Relaxed structures from a DFT study of an adlayer of CN on Al/Ni-terminated NiAl(110)

They can include metastable forms and reference structures, such as a clean host or a free molecule. Learned potentials proposed many of the starting structures, and made any amorphous part.

A slab (Al32C10N10Ni32), relaxed in rev-vdW-DF2 with the first 32 atoms held:
84
Lattice="9.9787 0 0 -3.3262 9.408 0 0 0 22.5" pbc="T T F"
Ni 0 0 6
Al 2.495 0 6
Ni 4.989 0 6
Al 7.484 0 6
Al -0.832 2.352 6
Ni 1.663 2.352 6
Al 4.158 2.352 6
Ni 6.652 2.352 6
Ni -1.663 4.704 6
Al 0.832 4.704 6
Ni 3.326 4.704 6
Al 5.821 4.704 6
Al -2.495 7.056 6
Ni 0 7.056 6
Al 2.495 7.056 6
Ni 4.989 7.056 6
Al 0.832 1.176 8.037
Ni 3.326 1.176 8.037
Al 5.821 1.176 8.037
Ni 8.316 1.176 8.037
Ni 0 3.528 8.037
Al 2.495 3.528 8.037
Ni 4.989 3.528 8.037
Al 7.484 3.528 8.037
Al -0.832 5.88 8.037
Ni 1.663 5.88 8.037
Al 4.158 5.88 8.037
Ni 6.653 5.88 8.037
Ni -1.663 8.232 8.037
Al 0.832 8.232 8.037
Ni 3.326 8.232 8.037
Al 5.821 8.232 8.037
Al 7.44 0.035 10.026
Al 4.172 2.326 9.976
Ni 1.685 2.365 9.982
Al 0.8 4.676 10.001
Al 5.762 4.74 9.998
Al 2.518 7.076 9.965
Al -0.896 9.391 10.043
Al -0.815 2.385 10.129
Ni 8.248 4.786 10.058
Ni 0.043 7.002 10.095
Al -2.482 7.146 10.069
Ni 9.919 0.071 10.174
Ni 6.69 2.437 10.163
Ni 3.25 4.656 10.152
Ni 5.027 7.137 10.207
Ni 1.554 9.337 10.153
Ni 3.231 1.196 11.892
Ni 4.871 3.54 11.881
Ni 6.643 5.904 11.936
Ni 1.662 5.976 11.873
Ni 3.278 8.207 11.97
Al 5.779 1.098 12.074
Ni 8.102 1.166 12.102
Al -0.708 5.682 12.117
Al 4.045 5.945 12.113
Ni 0.669 1.72 12.203
Al 7.451 3.517 12.203
Ni -1.9 8.916 12.236
Al 2.247 3.563 12.26
Al 5.727 8.274 12.347
Al 0.505 8.226 12.405
C -0.159 3.095 12.874
C -2.28 7.085 12.919
N -0.86 4.066 13.156
C 4.528 1.971 13.325
N -1.094 7.286 13.291
N 3.533 2.676 13.431
C 6.132 4.434 13.409
N 5.139 5.136 13.497
C 1.761 5.291 13.596
C 2.391 8.333 13.573
C 1.178 0.706 13.774
C 7.992 1.385 13.907
N 1.418 8.446 14.255
C 5.577 7.951 14.364
N 1.852 4.76 14.647
N 1.042 0.734 14.962
N 8.18 1.432 15.077
N 5.681 8.195 15.506
Al 9.524 0.544 16.066
C -0.302 0.906 17.933
N -0.214 1.131 19.07

A slab (Al32C10N10Ni32), relaxed in rev-vdW-DF2 with the first 32 atoms held:
84
Lattice="9.9787 0 0 -3.3262 9.408 0 0 0 22.5" pbc="T T F"
Ni 0 0 6
Al 2.495 0 6
Ni 4.989 0 6
Al 7.484 0 6
Al -0.832 2.352 6
Ni 1.663 2.352 6
Al 4.158 2.352 6
Ni 6.652 2.352 6
Ni -1.663 4.704 6
Al 0.832 4.704 6
Ni 3.326 4.704 6
Al 5.821 4.704 6
Al -2.495 7.056 6
Ni 0 7.056 6
Al 2.495 7.056 6
Ni 4.989 7.056 6
Al 0.832 1.176 8.037
Ni 3.326 1.176 8.037
Al 5.821 1.176 8.037
Ni 8.316 1.176 8.037
Ni 0 3.528 8.037
Al 2.495 3.528 8.037
Ni 4.989 3.528 8.037
Al 7.484 3.528 8.037
Al -0.832 5.88 8.037
Ni 1.663 5.88 8.037
Al 4.158 5.88 8.037
Ni 6.653 5.88 8.037
Ni -1.663 8.232 8.037
Al 0.832 8.232 8.037
Ni 3.326 8.232 8.037
Al 5.821 8.232 8.037
Al 7.451 0.036 9.999
Ni 9.927 0.015 10.036
Al 4.128 2.329 9.987
Al 9.131 2.321 10.022
Al 0.831 4.663 10.016
Al 5.81 4.763 10.035
Al -2.438 7.098 10.014
Al 2.573 7.086 9.998
Ni 1.625 2.351 10.106
Ni 6.604 2.401 10.11
Ni 3.316 4.678 10.143
Ni -1.67 4.759 10.113
Ni 0.108 7.011 10.085
Al -0.921 9.379 10.134
Ni 1.556 9.337 10.177
Ni 5.094 7.149 10.258
Ni 3.321 1.166 11.933
Ni 4.907 3.532 11.895
Ni 1.704 5.943 11.88
Ni 8.2 1.233 12.034
Ni -0.041 3.401 11.978
Ni 6.832 6.021 11.987
Ni 3.462 8.273 11.97
Ni 0.849 1.038 12.067
Al 5.849 1.098 12.091
Al 7.527 3.499 12.107
Al -0.649 5.745 12.147
Al 4.085 5.978 12.168
Al 2.305 3.522 12.281
Al 5.961 8.404 12.336
Al 0.642 8.232 12.396
C -2.09 7.177 12.94
N -0.983 7.583 13.226
C 5.413 5.087 13.32
C 4.597 1.963 13.353
N 3.589 2.658 13.445
N 6.383 4.353 13.403
C -0.458 4.132 13.636
C 2.206 5.47 13.62
C 2.561 8.405 13.562
C 1.041 1.048 13.849
C 7.984 1.515 13.816
N 1.576 8.494 14.229
C 5.702 8.125 14.351
N -0.796 4.758 14.581
N 2.557 5.163 14.704
N 0.942 1.127 15.03
N 8.06 1.581 14.996
N 5.73 8.418 15.485
Al 9.401 0.803 16.076
C 9.415 1.168 17.946
N 9.415 1.394 19.087

A slab (Al32C10N10Ni32), relaxed in rev-vdW-DF2 with the first 32 atoms held:
84
Lattice="9.9787 0 0 -3.3262 9.408 0 0 0 22.5" pbc="T T F"
Ni 0 0 6
Al 2.495 0 6
Ni 4.989 0 6
Al 7.484 0 6
Al -0.832 2.352 6
Ni 1.663 2.352 6
Al 4.158 2.352 6
Ni 6.652 2.352 6
Ni -1.663 4.704 6
Al 0.832 4.704 6
Ni 3.326 4.704 6
Al 5.821 4.704 6
Al -2.495 7.056 6
Ni 0 7.056 6
Al 2.495 7.056 6
Ni 4.989 7.056 6
Al 0.832 1.176 8.037
Ni 3.326 1.176 8.037
Al 5.821 1.176 8.037
Ni 8.316 1.176 8.037
Ni 0 3.528 8.037
Al 2.495 3.528 8.037
Ni 4.989 3.528 8.037
Al 7.484 3.528 8.037
Al -0.832 5.88 8.037
Ni 1.663 5.88 8.037
Al 4.158 5.88 8.037
Ni 6.653 5.88 8.037
Ni -1.663 8.232 8.037
Al 0.832 8.232 8.037
Ni 3.326 8.232 8.037
Al 5.821 8.232 8.037
Al 4.097 2.343 10.004
Al 9.12 2.393 9.985
Al 0.826 4.679 9.972
Al 5.852 4.705 10.007
Ni 5.004 7.04 10.021
Al -2.492 7.12 9.992
Al 2.52 7.077 9.997
Al -0.884 9.362 10.043
Ni 4.955 0.001 10.102
Ni 6.584 2.283 10.146
Ni 3.361 4.745 10.12
Ni -1.648 4.796 10.131
Al 4.143 9.355 10.128
Ni 9.918 0.049 10.218
Ni 1.579 2.251 10.225
Ni 0.058 7.072 10.18
Ni 3.338 1.076 11.885
Ni 4.962 3.529 11.856
Ni 1.664 5.816 11.879
Ni 6.71 6.087 11.944
Ni 8.355 1.321 11.96
Ni 0.053 3.546 11.979
Al 7.592 3.544 12.049
Al 2.423 3.554 12.086
Ni -1.973 8.144 12.107
Al -0.809 6.007 12.227
Al 4.103 6.114 12.178
Al 1.272 8.115 12.238
Ni 5.395 8.259 12.179
Al 5.895 1.156 12.284
Al 0.666 1.268 12.668
C 6.32 4.458 13.203
C -0.285 8.812 13.198
N 2.772 8.842 13.193
N 5.274 5.073 13.302
C 3.993 8.534 13.287
N 2.113 0.189 13.36
C 3.63 2.696 13.395
N 4.605 1.982 13.488
C 6.917 7.322 13.465
C 7.661 1.841 13.621
C -0.348 4.365 13.589
C 2.353 5.958 13.585
N -0.695 5.329 14.201
N 3.01 6.092 14.559
N 6.559 7.326 14.618
C 0.123 1.169 14.672
N 7.237 2.11 14.689
Al 5.138 8.392 15.186
N 9.574 0.5 15.472
C 3.931 8.138 16.646
N 3.179 8.064 17.531

A slab (Al32C10N10Ni32), relaxed in rev-vdW-DF2 with the first 32 atoms held:
84
Lattice="9.9787 0 0 -3.3262 9.408 0 0 0 22.5" pbc="T T F"
Ni 0 0 6
Al 2.495 0 6
Ni 4.989 0 6
Al 7.484 0 6
Al -0.832 2.352 6
Ni 1.663 2.352 6
Al 4.158 2.352 6
Ni 6.652 2.352 6
Ni -1.663 4.704 6
Al 0.832 4.704 6
Ni 3.326 4.704 6
Al 5.821 4.704 6
Al -2.495 7.056 6
Ni 0 7.056 6
Al 2.495 7.056 6
Ni 4.989 7.056 6
Al 0.832 1.176 8.037
Ni 3.326 1.176 8.037
Al 5.821 1.176 8.037
Ni 8.316 1.176 8.037
Ni 0 3.528 8.037
Al 2.495 3.528 8.037
Ni 4.989 3.528 8.037
Al 7.484 3.528 8.037
Al -0.832 5.88 8.037
Ni 1.663 5.88 8.037
Al 4.158 5.88 8.037
Ni 6.653 5.88 8.037
Ni -1.663 8.232 8.037
Al 0.832 8.232 8.037
Ni 3.326 8.232 8.037
Al 5.821 8.232 8.037
Al 4.095 2.343 10.011
Al 9.122 2.396 9.991
Al 0.826 4.678 9.975
Al 5.853 4.711 10
Ni 5 7.045 10.021
Al -2.494 7.123 9.99
Al 2.515 7.076 9.999
Al -0.888 9.359 10.028
Ni 4.951 0.003 10.095
Ni 6.586 2.291 10.135
Ni 3.357 4.743 10.13
Ni -1.652 4.795 10.131
Al 4.142 9.36 10.124
Ni 9.916 0.056 10.226
Ni 1.584 2.256 10.241
Ni 0.055 7.072 10.181
Ni 3.312 1.051 11.887
Ni 4.957 3.559 11.852
Ni 1.659 5.813 11.887
Ni 6.709 6.095 11.942
Ni 8.329 1.332 11.965
Ni 0.059 3.547 11.989
Al 2.437 3.544 12.126
Al 7.583 3.552 12.054
Ni -1.968 8.148 12.104
Al 5.862 1.164 12.246
Al -0.813 6.003 12.228
Al 4.092 6.138 12.178
Al 1.247 8.118 12.239
Ni 5.392 8.274 12.18
Al 0.635 1.26 12.671
C 6.302 4.469 13.2
C -0.294 8.837 13.212
N 2.753 8.855 13.174
N 5.266 5.104 13.29
C 3.975 8.551 13.269
N 2.089 0.2 13.371
C 4.487 2.093 13.373
C 6.912 7.335 13.461
C 7.618 1.847 13.621
N 3.522 2.803 13.553
C -0.355 4.365 13.596
C 2.347 5.973 13.59
N -0.709 5.326 14.209
N 3.017 6.126 14.552
N 6.543 7.346 14.61
C 0.086 1.175 14.672
N 7.143 2.092 14.674
Al 5.109 8.397 15.177
N 9.534 0.512 15.477
C 3.896 8.156 16.635
N 3.134 8.094 17.511

A slab (Al32C11N11Ni32), relaxed in rev-vdW-DF2 with the first 32 atoms held:
86
Lattice="9.9787 0 0 -3.3262 9.408 0 0 0 22.5" pbc="T T F"
Ni 0 0 6
Al 2.495 0 6
Ni 4.989 0 6
Al 7.484 0 6
Al -0.832 2.352 6
Ni 1.663 2.352 6
Al 4.158 2.352 6
Ni 6.652 2.352 6
Ni -1.663 4.704 6
Al 0.832 4.704 6
Ni 3.326 4.704 6
Al 5.821 4.704 6
Al -2.495 7.056 6
Ni 0 7.056 6
Al 2.495 7.056 6
Ni 4.989 7.056 6
Al 0.832 1.176 8.037
Ni 3.326 1.176 8.037
Al 5.821 1.176 8.037
Ni 8.316 1.176 8.037
Ni 0 3.528 8.037
Al 2.495 3.528 8.037
Ni 4.989 3.528 8.037
Al 7.484 3.528 8.037
Al -0.832 5.88 8.037
Ni 1.663 5.88 8.037
Al 4.158 5.88 8.037
Ni 6.653 5.88 8.037
Ni -1.663 8.232 8.037
Al 0.832 8.232 8.037
Ni 3.326 8.232 8.037
Al 5.821 8.232 8.037
Ni 6.72 2.37 9.924
Al 2.454 0.029 10.024
Al -0.79 2.304 9.992
Ni -1.641 4.688 9.97
Al 0.847 4.681 9.985
Al 5.829 4.721 10.044
Ni 4.881 7.036 10.013
Ni 4.977 0.069 10.108
Al 4.196 2.393 10.119
Ni 3.322 4.822 10.052
Al 7.441 7.028 10.057
Al 2.427 7.104 10.109
Ni 6.621 9.308 10.143
Al 4.099 9.393 10.064
Ni -0.109 6.975 10.2
Ni 1.792 2.475 10.363
Ni 8.231 1.261 11.93
Ni -0.299 3.619 11.854
Ni 3.266 1.076 12.014
Ni 7.063 3.985 12.012
Ni 1.413 5.802 12.01
Ni -1.637 8.253 12.044
Al 0.79 8.273 12.019
Ni 5.769 1.781 12.072
Al 5.765 8.267 12.133
Al 0.727 1.165 12.177
Al 4.08 5.977 12.225
Ni 3.324 8.855 12.359
Al -1.172 5.811 12.495
Al 2.667 3.369 12.562
C 5.367 3.537 12.579
C 6.74 5.687 12.7
N 4.326 4.182 12.879
N 5.813 6.497 12.945
C 2.617 7.083 12.951
C 0.686 4.174 13.239
C 7.018 1.094 13.469
N 1.912 7.967 13.611
C -1.287 8.09 13.818
N 3.124 1.994 13.91
N 1.662 4.466 13.902
C 3.811 1.026 14.081
C 0.322 1.386 14.153
C -1.378 4.966 14.475
N 7.071 1.418 14.64
N -0.75 8.1 14.89
Al 1.013 8.761 15.057
N -0.182 1.619 15.186
N 8.317 4.112 15.23
Al 8.157 2.323 15.839
C 1.953 8.687 16.72
C 7.801 2.245 17.711
N 2.644 8.581 17.65
N 7.597 2.279 18.856

A slab (Al32C11N11Ni32), relaxed in rev-vdW-DF2 with the first 32 atoms held:
86
Lattice="9.9787 0 0 -3.3262 9.408 0 0 0 22.5" pbc="T T F"
Ni 0 0 6
Al 2.495 0 6
Ni 4.989 0 6
Al 7.484 0 6
Al -0.832 2.352 6
Ni 1.663 2.352 6
Al 4.158 2.352 6
Ni 6.652 2.352 6
Ni -1.663 4.704 6
Al 0.832 4.704 6
Ni 3.326 4.704 6
Al 5.821 4.704 6
Al -2.495 7.056 6
Ni 0 7.056 6
Al 2.495 7.056 6
Ni 4.989 7.056 6
Al 0.832 1.176 8.037
Ni 3.326 1.176 8.037
Al 5.821 1.176 8.037
Ni 8.316 1.176 8.037
Ni 0 3.528 8.037
Al 2.495 3.528 8.037
Ni 4.989 3.528 8.037
Al 7.484 3.528 8.037
Al -0.832 5.88 8.037
Ni 1.663 5.88 8.037
Al 4.158 5.88 8.037
Ni 6.653 5.88 8.037
Ni -1.663 8.232 8.037
Al 0.832 8.232 8.037
Ni 3.326 8.232 8.037
Al 5.821 8.232 8.037
Ni 1.678 2.358 9.916
Ni 0 0.022 10.01
Al 7.487 0.027 9.977
Al 4.176 2.352 9.989
Al 0.765 4.679 10.043
Al 5.766 4.703 10.031
Al -0.847 9.404 9.954
Ni 5.026 0.016 10.145
Al -0.802 2.381 10.132
Al -2.5 7.087 10.072
Al 2.495 7.05 10.057
Ni 6.662 2.383 10.176
Ni 3.292 4.704 10.154
Ni 8.235 4.746 10.209
Ni -0.042 7.004 10.21
Ni 5.023 7.088 10.2
Ni 3.254 1.152 11.855
Ni 8.098 1.141 11.997
Al 2.329 3.377 12.019
Ni 4.816 3.433 12.047
Ni 1.584 5.778 11.98
Ni 3.444 8.349 11.968
Ni 0.74 1.426 12.065
Ni 6.56 5.752 12.095
Al 0.822 8.276 12.09
Al 5.891 8.451 12.092
Ni -1.485 8.588 12.053
Al 7.321 3.541 12.216
Al 4.209 5.823 12.203
Al -0.886 5.883 12.279
Al 5.683 1.185 12.366
C -0.491 2.319 13.031
C -2.413 7.131 12.988
C 2.905 6.801 13.303
C 2.034 0.903 13.407
N 1.545 4.364 13.449
N 8.596 2.979 13.509
N 1.897 7.463 13.458
C 4.455 9.303 13.486
N -2.86 8.13 13.553
C 4.384 3.351 13.817
C 5.734 5.687 13.801
C -0.67 5.955 14.238
C 5.345 0.73 14.335
N 2.216 1.005 14.587
C 1.473 4.042 14.601
N 4.568 9.171 14.657
N 4.033 3.164 14.925
N 5.449 5.807 14.934
N 4.87 0.624 15.4
N -0.583 6.206 15.376
Al 3.356 1.696 15.892
C 2.822 1.829 17.707
N 2.489 1.905 18.818

A slab (Al32C11N11Ni32), relaxed in rev-vdW-DF2 with the first 32 atoms held:
86
Lattice="9.9787 0 0 -3.3262 9.408 0 0 0 22.5" pbc="T T F"
Ni 0 0 6
Al 2.495 0 6
Ni 4.989 0 6
Al 7.484 0 6
Al -0.832 2.352 6
Ni 1.663 2.352 6
Al 4.158 2.352 6
Ni 6.652 2.352 6
Ni -1.663 4.704 6
Al 0.832 4.704 6
Ni 3.326 4.704 6
Al 5.821 4.704 6
Al -2.495 7.056 6
Ni 0 7.056 6
Al 2.495 7.056 6
Ni 4.989 7.056 6
Al 0.832 1.176 8.037
Ni 3.326 1.176 8.037
Al 5.821 1.176 8.037
Ni 8.316 1.176 8.037
Ni 0 3.528 8.037
Al 2.495 3.528 8.037
Ni 4.989 3.528 8.037
Al 7.484 3.528 8.037
Al -0.832 5.88 8.037
Ni 1.663 5.88 8.037
Al 4.158 5.88 8.037
Ni 6.653 5.88 8.037
Ni -1.663 8.232 8.037
Al 0.832 8.232 8.037
Ni 3.326 8.232 8.037
Al 5.821 8.232 8.037
Al 7.484 0.006 10.034
Ni 0.047 0.069 10.024
Al 4.17 2.333 9.962
Al 9.124 2.336 10.026
Al 0.789 4.688 10.017
Ni 3.323 4.679 10.023
Al 5.812 4.731 10.013
Al -2.491 7.064 9.991
Ni 1.736 9.342 10.008
Al 2.532 0.024 10.103
Ni 1.697 2.342 10.062
Ni 4.884 7.025 10.13
Ni -0.01 7.091 10.124
Ni 6.616 2.359 10.195
Ni 8.284 4.699 10.18
Al 2.424 7.008 10.189
Ni 4.889 3.509 11.903
Al 5.919 8.26 11.914
Ni -0.035 3.373 11.998
Ni 6.679 5.988 12.022
Ni -1.708 8.177 11.956
Ni 8.285 1.144 12.051
Ni 1.785 5.1 12.12
Al 4.203 5.779 12.148
Al -0.762 5.861 12.13
Ni 0.613 8.971 12.128
Al 7.245 3.682 12.207
Ni 3.445 8.371 12.172
Al 5.729 1.254 12.262
Al 3.006 1.799 12.261
C 2.451 6.601 13.015
C 1.488 3.466 13.138
C 8.744 2.639 13.331
C 4.777 9.235 13.454
C 4.577 4.137 13.627
C -0.596 8.867 13.576
N 2.102 2.593 13.702
N 2.225 7.614 13.676
C 6.717 6.387 13.816
N -1.811 8.969 13.821
N 7.937 3.194 14.039
C -0.291 5.932 14.088
C 5.578 1.065 14.318
N 5.238 8.95 14.522
N 4.351 4.701 14.638
N 6.777 6.883 14.888
N 0.296 6.372 15.001
Al 0.911 8.248 14.974
N 5.268 0.44 15.264
Al -2.996 8.767 15.385
C 0.113 1.165 16.134
N 0.005 2.27 16.487
C -0.435 8.431 16.484
N -1.58 8.369 16.698

A slab (Al32C11N11Ni32), relaxed in rev-vdW-DF2 with the first 32 atoms held:
86
Lattice="9.9787 0 0 -3.3262 9.408 0 0 0 22.5" pbc="T T F"
Ni 0 0 6
Al 2.495 0 6
Ni 4.989 0 6
Al 7.484 0 6
Al -0.832 2.352 6
Ni 1.663 2.352 6
Al 4.158 2.352 6
Ni 6.652 2.352 6
Ni -1.663 4.704 6
Al 0.832 4.704 6
Ni 3.326 4.704 6
Al 5.821 4.704 6
Al -2.495 7.056 6
Ni 0 7.056 6
Al 2.495 7.056 6
Ni 4.989 7.056 6
Al 0.832 1.176 8.037
Ni 3.326 1.176 8.037
Al 5.821 1.176 8.037
Ni 8.316 1.176 8.037
Ni 0 3.528 8.037
Al 2.495 3.528 8.037
Ni 4.989 3.528 8.037
Al 7.484 3.528 8.037
Al -0.832 5.88 8.037
Ni 1.663 5.88 8.037
Al 4.158 5.88 8.037
Ni 6.653 5.88 8.037
Ni -1.663 8.232 8.037
Al 0.832 8.232 8.037
Ni 3.326 8.232 8.037
Al 5.821 8.232 8.037
Al 2.497 0.089 10.02
Ni 1.656 2.395 10.011
Al 4.182 2.37 9.98
Al 5.836 4.661 9.958
Al 0.814 4.779 9.957
Ni 3.341 4.758 10.042
Ni 4.978 6.999 10.035
Al 2.475 7.053 10.018
Al 4.129 9.376 10.008
Al -0.809 2.304 10.092
Al 7.46 7.031 10.085
Ni 6.632 9.379 10.092
Ni 6.683 2.32 10.233
Ni -0.064 7.107 10.211
Ni 1.656 9.399 10.222
Ni -1.653 4.689 10.291
Ni 8.247 1.003 11.949
Ni 4.995 3.554 11.889
Ni 0.08 3.667 11.896
Ni -1.571 8.447 11.918
Ni 3.372 1.385 11.966
Al 2.468 3.695 11.983
Ni 6.434 5.706 11.985
Ni 1.502 5.987 11.962
Ni 3.181 8.191 11.983
Al 5.537 8.101 12.092
Al 5.778 1.133 12.326
Al 7.752 3.313 12.438
Al 0.786 8.306 12.445
Al -0.882 5.913 12.454
C 7.419 7.077 12.839
C 0.679 2.787 13.348
N 6.333 4.111 13.355
N 6.924 8.135 13.417
C 3.584 2.457 13.494
C 5.394 4.891 13.542
C 3.827 7.65 13.625
C 1.808 5.595 13.693
N 8.06 1.894 13.792
C 8.728 0.941 14.074
N 0.996 2.032 14.208
C 5.675 0.86 14.285
C -0.171 8.643 14.258
Al 0.621 0.23 14.447
N 3.664 3.191 14.429
C -1.064 5.363 14.353
N 4.154 7.108 14.622
N 2.166 5.348 14.793
N -1.015 8.985 15.012
Al 4.033 5.156 15.091
N 5.566 0.568 15.412
N -1.298 4.943 15.419
C 4.807 4.913 16.827
N 5.308 4.781 17.868

A slab (Al32C11N11Ni32), relaxed in rev-vdW-DF2 with the first 32 atoms held:
86
Lattice="9.9787 0 0 -3.3262 9.408 0 0 0 22.5" pbc="T T F"
Ni 0 0 6
Al 2.495 0 6
Ni 4.989 0 6
Al 7.484 0 6
Al -0.832 2.352 6
Ni 1.663 2.352 6
Al 4.158 2.352 6
Ni 6.652 2.352 6
Ni -1.663 4.704 6
Al 0.832 4.704 6
Ni 3.326 4.704 6
Al 5.821 4.704 6
Al -2.495 7.056 6
Ni 0 7.056 6
Al 2.495 7.056 6
Ni 4.989 7.056 6
Al 0.832 1.176 8.037
Ni 3.326 1.176 8.037
Al 5.821 1.176 8.037
Ni 8.316 1.176 8.037
Ni 0 3.528 8.037
Al 2.495 3.528 8.037
Ni 4.989 3.528 8.037
Al 7.484 3.528 8.037
Al -0.832 5.88 8.037
Ni 1.663 5.88 8.037
Al 4.158 5.88 8.037
Ni 6.653 5.88 8.037
Ni -1.663 8.232 8.037
Al 0.832 8.232 8.037
Ni 3.326 8.232 8.037
Al 5.821 8.232 8.037
Al 4.168 2.379 10.05
Al 9.142 2.357 10.036
Al 0.846 4.727 9.967
Al 5.846 4.695 9.954
Al -0.835 9.39 9.958
Al 4.137 9.396 9.964
Ni 9.957 0.009 10.128
Ni 1.657 2.342 10.122
Ni 3.354 4.756 10.141
Al 2.455 7.07 10.053
Al 7.462 7.06 10.065
Ni 4.979 0.034 10.181
Ni 6.631 2.317 10.182
Ni -1.63 4.73 10.157
Ni -0.046 7.029 10.226
Ni 4.936 6.995 10.18
Ni 8.197 1.082 11.933
Ni 0.059 3.698 11.937
Ni 3.317 8.375 11.94
Ni 3.228 1.099 11.957
Al 2.489 3.545 12.035
Ni 5.163 3.714 11.964
Ni 6.568 5.734 11.99
Ni 1.655 5.775 12.002
Ni -1.583 8.389 11.976
Al 0.837 1.17 12.141
Al 7.577 3.474 12.137
Al 5.732 8.242 12.062
Al 0.766 8.288 12.183
Al 5.773 1.229 12.435
Al -0.884 5.939 12.377
Al 4.086 5.929 12.47
C 3.986 2.384 13.101
C 7.142 7.028 13.172
C 2.044 7.007 13.339
C 8.841 2.545 13.352
C 1.128 4.432 13.448
C 4.315 9.142 13.417
C 2.499 0.134 13.507
N 3.768 3.507 13.537
C 6.311 4.445 13.466
N -0.213 1.812 13.581
N 6.933 8.131 13.628
N 1.662 7.969 13.946
C -0.892 6.153 14.324
C 5.598 1.393 14.389
C 4.26 6.154 14.399
N 6.775 4.08 14.496
N 1.3 4.165 14.588
N 4.545 9.164 14.577
N 2.433 0.199 14.687
N 5.353 1.423 15.533
N -0.935 6.318 15.48
N 4.326 6.216 15.562

A slab (Al32C11N11Ni32), relaxed in rev-vdW-DF2 with the first 32 atoms held:
86
Lattice="9.9787 0 0 -3.3262 9.408 0 0 0 22.5" pbc="T T F"
Ni 0 0 6
Al 2.495 0 6
Ni 4.989 0 6
Al 7.484 0 6
Al -0.832 2.352 6
Ni 1.663 2.352 6
Al 4.158 2.352 6
Ni 6.652 2.352 6
Ni -1.663 4.704 6
Al 0.832 4.704 6
Ni 3.326 4.704 6
Al 5.821 4.704 6
Al -2.495 7.056 6
Ni 0 7.056 6
Al 2.495 7.056 6
Ni 4.989 7.056 6
Al 0.832 1.176 8.037
Ni 3.326 1.176 8.037
Al 5.821 1.176 8.037
Ni 8.316 1.176 8.037
Ni 0 3.528 8.037
Al 2.495 3.528 8.037
Ni 4.989 3.528 8.037
Al 7.484 3.528 8.037
Al -0.832 5.88 8.037
Ni 1.663 5.88 8.037
Al 4.158 5.88 8.037
Ni 6.653 5.88 8.037
Ni -1.663 8.232 8.037
Al 0.832 8.232 8.037
Ni 3.326 8.232 8.037
Al 5.821 8.232 8.037
Al 7.502 0.01 9.954
Al 4.146 2.358 10.03
Al 0.843 4.688 9.952
Al 5.818 4.722 9.969
Al 2.468 7.034 10.048
Al -0.845 9.395 9.979
Ni 4.995 0.002 10.108
Ni 6.64 2.374 10.113
Al 9.136 2.375 10.062
Ni -0.048 7.019 10.145
Al 7.457 7.093 10.063
Ni 0.014 0.061 10.216
Ni 1.653 2.321 10.174
Ni 3.342 4.734 10.197
Ni -1.633 4.777 10.178
Ni 4.951 7.05 10.173
Ni 3.214 1.093 11.94
Ni 5.02 3.635 11.927
Ni 6.499 5.833 11.94
Ni 3.378 8.346 11.948
Ni 8.202 1.044 11.974
Ni 0.092 3.665 11.981
Ni 1.523 5.671 11.963
Al 0.81 8.244 12.034
Ni -1.571 8.295 12.025
Al 5.844 1.161 12.104
Al 7.428 3.605 12.061
Al 2.539 3.488 12.178
Al 5.751 8.272 12.157
Al 0.757 1.214 12.37
Al 4.084 5.91 12.42
Al -0.916 5.935 12.472
C 2.414 7.207 13.091
C -0.927 2.673 13.156
C 4.684 2.041 13.401
C 6.12 4.645 13.415
C -2.622 7.551 13.365
N 3.702 2.729 13.51
C 1.176 4.37 13.484
N 1.282 7.067 13.536
C -0.466 9.233 13.45
C 3.966 9.384 13.504
N 7.946 2.515 13.625
N 6.306 7.557 13.941
C 0.568 1.166 14.319
C -1.11 5.766 14.405
C 3.861 5.983 14.375
N 1.511 4.154 14.6
N 6.154 4.372 14.566
N -0.123 9.206 14.584
N 7.185 0.035 14.681
N 0.397 1.154 15.475
N 3.757 6.191 15.521
N -1.197 5.766 15.568

A slab (Al32C11N11Ni32), relaxed in rev-vdW-DF2 with the first 32 atoms held:
86
Lattice="9.9787 0 0 -3.3262 9.408 0 0 0 22.5" pbc="T T F"
Ni 0 0 6
Al 2.495 0 6
Ni 4.989 0 6
Al 7.484 0 6
Al -0.832 2.352 6
Ni 1.663 2.352 6
Al 4.158 2.352 6
Ni 6.652 2.352 6
Ni -1.663 4.704 6
Al 0.832 4.704 6
Ni 3.326 4.704 6
Al 5.821 4.704 6
Al -2.495 7.056 6
Ni 0 7.056 6
Al 2.495 7.056 6
Ni 4.989 7.056 6
Al 0.832 1.176 8.037
Ni 3.326 1.176 8.037
Al 5.821 1.176 8.037
Ni 8.316 1.176 8.037
Ni 0 3.528 8.037
Al 2.495 3.528 8.037
Ni 4.989 3.528 8.037
Al 7.484 3.528 8.037
Al -0.832 5.88 8.037
Ni 1.663 5.88 8.037
Al 4.158 5.88 8.037
Ni 6.653 5.88 8.037
Ni -1.663 8.232 8.037
Al 0.832 8.232 8.037
Ni 3.326 8.232 8.037
Al 5.821 8.232 8.037
Al 4.174 2.399 10.048
Al 9.139 2.364 10.024
Al 0.856 4.696 9.967
Al 5.849 4.724 9.973
Al 7.446 7.043 9.972
Al -0.84 9.367 10.009
Al 4.141 9.406 9.97
Ni -0.004 0.019 10.127
Ni -1.62 4.747 10.136
Al 2.457 7.076 10.079
Ni 4.983 0.039 10.175
Ni 1.663 2.313 10.159
Ni 6.614 2.33 10.183
Ni 3.358 4.766 10.163
Ni -0.039 6.992 10.202
Ni 4.908 7.019 10.169
Ni 8.205 1.112 11.927
Ni 3.345 1.159 11.921
Ni 0.032 3.68 11.939
Ni -1.793 8.085 11.912
Ni 5.151 3.794 11.988
Ni 1.578 5.726 12.021
Ni 6.652 5.906 12.009
Ni 3.387 8.433 11.995
Al 2.514 3.534 12.06
Al 7.507 3.566 12.064
Al 0.788 8.22 12.101
Al 5.767 8.23 12.059
Al 0.818 1.153 12.181
Al 5.793 1.267 12.501
Al 4.096 5.967 12.453
Al -0.865 5.887 12.57
C 3.97 2.392 13.188
C 2.161 7.006 13.224
C 8.688 2.663 13.334
C 6.989 7.215 13.409
C -0.508 9.002 13.376
C 4.507 9.199 13.44
N -0.32 1.968 13.47
C 1.14 4.396 13.461
C 6.323 4.59 13.464
N 1.88 0.322 13.559
N 3.8 3.52 13.609
N 2.053 8.123 13.68
C 4.126 6.147 14.402
C 5.756 1.464 14.455
C -0.603 6.258 14.469
N 6.858 7.573 14.531
N 1.326 4.042 14.576
N 6.692 4.297 14.551
N 4.744 9.211 14.6
N -0.312 6.655 15.527
N 5.567 1.502 15.608
N 4.026 6.178 15.565
